Relaxed crystal structures

In2GeO2 (Immm), relaxed in r2SCAN:
{"group": "Immm", "cell": {"a": 3.424, "b": 4.078, "c": 13.24}, "sites": [["In", "4i", 0, 0, 0.1712], ["Ge", "2b", 0, 0.5, 0.5], ["O", "4j", 0.5, 0, 0.2756]]}

In2GeO2 (P21/m), relaxed in r2SCAN:
{"group": "P2_1/m", "cell": {"a": 7.33, "b": 4.079, "c": 7.75, "beta": 108.24}, "sites": [["In", "2e", 0.1802, 0.25, 0.1147], ["In", "2e", 0.6547, 0.25, 0.1545], ["Ge", "2e", 0.4853, 0.25, 0.4097], ["O", "2e", 0.3654, 0.25, 0.9413], ["O", "2e", 0.8736, 0.25, 1.0171]]}

In2GeO2 (P21), relaxed in r2SCAN:
{"group": "P2_1", "cell": {"a": 7.829, "b": 5.095, "c": 5.836, "beta": 117.37}, "sites": [["O", "2a", 0.9553, 0, 0.0843], ["Ge", "2a", 0.8648, 0.3425, -0.0017], ["O", "2a", 0.9449, 0.4656, 0.3217], ["In", "2a", 0.187, 0.3382, 0.6824], ["In", "2a", 0.5104, 0.4081, 0.6021]]}

In2GeO2 (P2/m), relaxed in r2SCAN:
{"group": "P2/m", "cell": {"a": 7.779, "b": 3.964, "c": 50.095, "beta": 92.29}, "sites": [["Ge", "2m", 0.134, 0, 0.0127], ["Ge", "2m", 0.6235, 0, 0.0163], ["Ge", "2n", 0.1412, 0.5, 0.0404], ["Ge", "2n", 0.6331, 0.5, 0.0455], ["Ge", "2n", 0.3809, 0.5, 0.0728], ["Ge", "2n", 0.9072, 0.5, 0.0713], ["Ge", "2m", 0.3106, 0, 0.0986], ["Ge", "2m", 0.9845, 0, 0.0979], ["In", "2m", 0.4055, 0, 0.1491], ["In", "2m", 0.9132, 0, 0.1485], ["In", "2n", 0.1687, 0.5, 0.1887], ["In", "2n", 0.6702, 0.5, 0.1873], ["In", "2n", 0.1836, 0.5, 0.2438], ["In", "2n", 0.6839, 0.5, 0.2431], ["In", "2m", 0.4452, 0, 0.2828], ["In", "2m", 0.9425, 0, 0.2828], ["In", "2m", 0.4586, 0, 0.3382], ["In", "2m", 0.9578, 0, 0.3382], ["In", "2n", 0.2184, 0.5, 0.3775], ["In", "2n", 0.7183, 0.5, 0.3776], ["In", "2n", 0.2327, 0.5, 0.4329], ["In", "2n", 0.7327, 0.5, 0.433], ["In", "2m", 0.4927, 0, 0.4723], ["In", "2m", 0.9929, 0, 0.4723], ["O", "2m", 0.1641, 0, 0.1704], ["O", "2m", 0.6647, 0, 0.1674], ["O", "2n", 0.4135, 0.5, 0.168], ["O", "2n", 0.9149, 0.5, 0.1675], ["O", "2m", 0.1887, 0, 0.2631], ["O", "2m", 0.6886, 0, 0.2622], ["O", "2n", 0.44, 0.5, 0.2635], ["O", "2n", 0.9378, 0.5, 0.2637], ["O", "2m", 0.2134, 0, 0.3583], ["O", "2m", 0.7134, 0, 0.3584], ["O", "2n", 0.4632, 0.5, 0.3574], ["O", "2n", 0.963, 0.5, 0.3574], ["O", "2m", 0.2376, 0, 0.4521], ["O", "2m", 0.7376, 0, 0.4522], ["O", "2n", 0.4878, 0.5, 0.4531], ["O", "2n", 0.9879, 0.5, 0.4531]]}

In2GeO2 (P-421m), relaxed in r2SCAN:
{"group": "P-42_1m", "cell": {"a": 5.53, "c": 19.14}, "sites": [["Ge", "2a", 0, 0, 0], ["Ge", "4e", 0.1586, 0.6586, 0.0683], ["In", "4e", 0.2461, 0.7461, 0.2], ["In", "4e", 0.2473, 0.7473, 0.6966], ["In", "4e", 0.2479, 0.7479, 0.5518], ["O", "4d", 0, 0, 0.2514], ["O", "2c", 0, 0.5, 0.2561], ["O", "2c", 0, 0.5, 0.7526], ["O", "2b", 0, 0, 0.5], ["O", "2c", 0, 0.5, 0.4985]]}

In2GeO2 (C2/m), relaxed in r2SCAN:
{"group": "C2/m", "cell": {"a": 7.772, "b": 7.915, "c": 50.146, "beta": 92.24}, "sites": [["Ge", "4i", 0.1227, 0, 0.0164], ["Ge", "4i", 0.6342, 0, 0.0125], ["Ge", "8j", 0.1365, 0.2635, 0.0429], ["Ge", "8j", 0.3936, 0.248, 0.0722], ["Ge", "4i", 0.3132, 0, 0.0984], ["Ge", "4i", 0.9839, 0, 0.0981], ["In", "4i", 0.4082, 0, 0.1489], ["In", "4i", 0.9151, 0, 0.1488], ["In", "8j", 0.1715, 0.2521, 0.1881], ["In", "8j", 0.1854, 0.2512, 0.2435], ["In", "4i", 0.4446, 0, 0.2829], ["In", "4i", 0.9461, 0, 0.2829], ["In", "4i", 0.459, 0, 0.3382], ["In", "4i", 0.9595, 0, 0.3382], ["In", "8j", 0.2192, 0.2501, 0.3776], ["In", "8j", 0.2331, 0.25, 0.4329], ["In", "4i", 0.493, 0, 0.4723], ["In", "4i", 0.9931, 0, 0.4723], ["O", "4i", 0.1669, 0, 0.1704], ["O", "4i", 0.6664, 0, 0.1675], ["O", "8j", 0.4164, 0.2501, 0.1679], ["O", "4i", 0.1902, 0, 0.2624], ["O", "4i", 0.6903, 0, 0.2629], ["O", "8j", 0.4405, 0.25, 0.2636], ["O", "4i", 0.2144, 0, 0.3584], ["O", "4i", 0.7143, 0, 0.3583], ["O", "8j", 0.4641, 0.25, 0.3574], ["O", "4i", 0.238, 0, 0.4522], ["O", "4i", 0.738, 0, 0.4522], ["O", "8j", 0.4882, 0.25, 0.4531]]}

In2GeO2 (Cmcm), relaxed in r2SCAN:
{"group": "Cmcm", "cell": {"a": 3.965, "b": 75.338, "c": 7.775}, "sites": [["In", "4c", 0, 0.0185, 0.25], ["In", "4c", 0, 0.9817, 0.25], ["In", "8f", 0, 0.5446, -0.0005], ["In", "8f", 0, 0.5814, -0.0013], ["In", "4c", 0, 0.1073, 0.25], ["In", "4c", 0, 0.8922, 0.25], ["In", "4c", 0, 0.1439, 0.25], ["In", "4c", 0, 0.8552, 0.25], ["In", "8f", 0, 0.6704, 0.0037], ["Ge", "8f", 0, 0.704, 0.0882], ["Ge", "8f", 0, 0.2214, 0.0167], ["Ge", "4c", 0, 0.2431, 0.25], ["Ge", "4c", 0, 0.762, 0.25], ["O", "4c", 0, 0.5312, 0.25], ["O", "4c", 0, 0.4689, 0.25], ["O", "8f", 0, 0.0318, -0.0002], ["O", "4c", 0, 0.5945, 0.25], ["O", "4c", 0, 0.4049, 0.25], ["O", "8f", 0, 0.0941, -0.0011], ["O", "4c", 0, 0.6561, 0.25], ["O", "4c", 0, 0.342, 0.25], ["O", "8f", 0, 0.1578, 0.0007]]}

In2GeO2 (P-421m), relaxed in r2SCAN:
{"group": "P-42_1m", "cell": {"a": 5.543, "c": 43.91}, "sites": [["Ge", "2c", 0, 0.5, 0.0043], ["Ge", "4e", 0.2303, 0.7303, 0.9674], ["Ge", "4d", 0, 0, 0.0657], ["Ge", "4e", 0.1625, 0.6625, 0.0956], ["In", "4e", 0.2463, 0.7463, 0.1532], ["In", "4e", 0.2476, 0.7476, 0.802], ["In", "4e", 0.2487, 0.7487, 0.7388], ["In", "4e", 0.2492, 0.7492, 0.3062], ["In", "4e", 0.2498, 0.7498, 0.3693], ["In", "4e", 0.2499, 0.7499, 0.5856], ["In", "4e", 0.2499, 0.7499, 0.5225], ["O", "4d", 0, 0, 0.1755], ["O", "2c", 0, 0.5, 0.1774], ["O", "2c", 0, 0.5, 0.8262], ["O", "4d", 0, 0, 0.2837], ["O", "2c", 0, 0.5, 0.2834], ["O", "2c", 0, 0.5, 0.716], ["O", "4d", 0, 0, 0.3918], ["O", "2c", 0, 0.5, 0.3919], ["O", "2c", 0, 0.5, 0.6082], ["O", "2b", 0, 0, 0.5], ["O", "2c", 0, 0.5, 0.5]]}

In2GeO2 (P2/m), relaxed in r2SCAN:
{"group": "P2/m", "cell": {"a": 7.694, "b": 3.993, "c": 25.434, "beta": 95}, "sites": [["In", "2m", 0.0371, 0, 0.1334], ["In", "2m", 0.0662, 0, 0.2433], ["In", "2m", 0.4264, 0, 0.7591], ["In", "2m", 0.4607, 0, 0.8681], ["In", "2n", 0.1606, 0.5, 0.6781], ["In", "2n", 0.2328, 0.5, 0.9457], ["In", "2n", 0.2643, 0.5, 0.0551], ["In", "2n", 0.3451, 0.5, 0.3175], ["Ge", "2m", 0.1443, 0, 0.5238], ["Ge", "2m", 0.3797, 0, 0.4657], ["Ge", "2n", 0.2227, 0.5, 0.5775], ["Ge", "2n", 0.4479, 0.5, 0.4171], ["O", "2m", 0.1684, 0, 0.7145], ["O", "2m", 0.2226, 0, 0.9088], ["O", "2m", 0.2755, 0, 0.0924], ["O", "2m", 0.3317, 0, 0.2808], ["O", "2n", 0.0273, 0.5, 0.0965], ["O", "2n", 0.0787, 0.5, 0.2817], ["O", "2n", 0.4169, 0.5, 0.7236], ["O", "2n", 0.4722, 0.5, 0.9053]]}
